Relaxed crystal structures

Li2BrCl (R-3m), relaxed in r2SCAN+D4:
{"group": "R-3m", "cell": {"a": 3.735, "c": 18.263}, "sites": [["Cl", "3a", 0, 0, 0], ["Br", "3b", 0, 0, 0.5], ["Li", "6c", 0, 0, 0.2545]]}

CuAlBr2Cl2 (C2), relaxed in r2SCAN+D4:
{"group": "I2", "cell": {"a": 5.568, "b": 10.273, "c": 5.509, "beta": 89.11}, "sites": [["Cu", "2a", 0, 0, 0], ["Al", "2b", 0.5, 0.2592, 0], ["Br", "4c", 0.261, 0.1322, 0.2519], ["Cl", "4c", 0.7737, 0.8772, 0.2739]]}

CuGaBr2Cl2 (C2), relaxed in r2SCAN+D4:
{"group": "I2", "cell": {"a": 5.557, "b": 10.365, "c": 5.505, "beta": 89.37}, "sites": [["Cu", "2a", 0, 0, 0], ["Ga", "2b", 0.5, 0.2591, 0], ["Br", "4c", 0.2573, 0.1326, 0.2545], ["Cl", "4c", 0.7699, 0.8812, 0.27]]}

CdBrCl (R3m), relaxed in r2SCAN+D4:
{"group": "R3m", "cell": {"a": 3.923, "c": 18.357}, "sites": [["Cd", "3a", 0, 0, 0], ["Cl", "3a", 0, 0, 0.2569], ["Br", "3a", 0, 0, 0.7532]]}

Cu2BrCl (P-4m2), relaxed in r2SCAN+D4:
{"group": "P-4m2", "cell": {"a": 3.882, "c": 5.455}, "sites": [["Cl", "1a", 0, 0, 0], ["Br", "1c", 0.5, 0.5, 0.5], ["Cu", "2g", 0, 0.5, 0.2288]]}

LiCuBrCl (R3m), relaxed in r2SCAN+D4:
{"group": "R3m", "cell": {"a": 3.951, "c": 19.012}, "sites": [["Cu", "3a", 0, 0, 0], ["Cl", "3a", 0, 0, 0.1216], ["Li", "3a", 0, 0, 0.4876], ["Br", "3a", 0, 0, 0.6217]]}

Cu2ZnBr2Cl2 (Fmm2), relaxed in r2SCAN+D4:
{"group": "Fmm2", "cell": {"a": 7.72, "b": 7.825, "c": 10.657}, "sites": [["Zn", "4a", 0, 0, 0], ["Cu", "8b", 0.25, 0.25, 0.2616], ["Br", "8d", 0.2596, 0, 0.1244], ["Cl", "8c", 0, 0.2432, 0.8802]]}

CuTaBr3Cl3 (R3), relaxed in r2SCAN+D4:
{"group": "R3", "cell": {"a": 6.55, "c": 17.98}, "sites": [["Ta", "3a", 0, 0, 0], ["Cu", "3a", 0, 0, 0.4206], ["Br", "9b", 0.3144, 0.3016, 0.0929], ["Cl", "9b", 0.6978, 0.704, 0.9342]]}

Cu2ZrBr3Cl3 (R3), relaxed in r2SCAN+D4:
{"group": "R3", "cell": {"a": 6.587, "c": 18.085}, "sites": [["Zr", "3a", 0, 0, 0], ["Cu", "3a", 0, 0, 0.4264], ["Cu", "3a", 0, 0, 0.5816], ["Br", "9b", 0.3303, 0.3105, 0.0882], ["Cl", "9b", 0.6904, 0.6848, 0.9231]]}
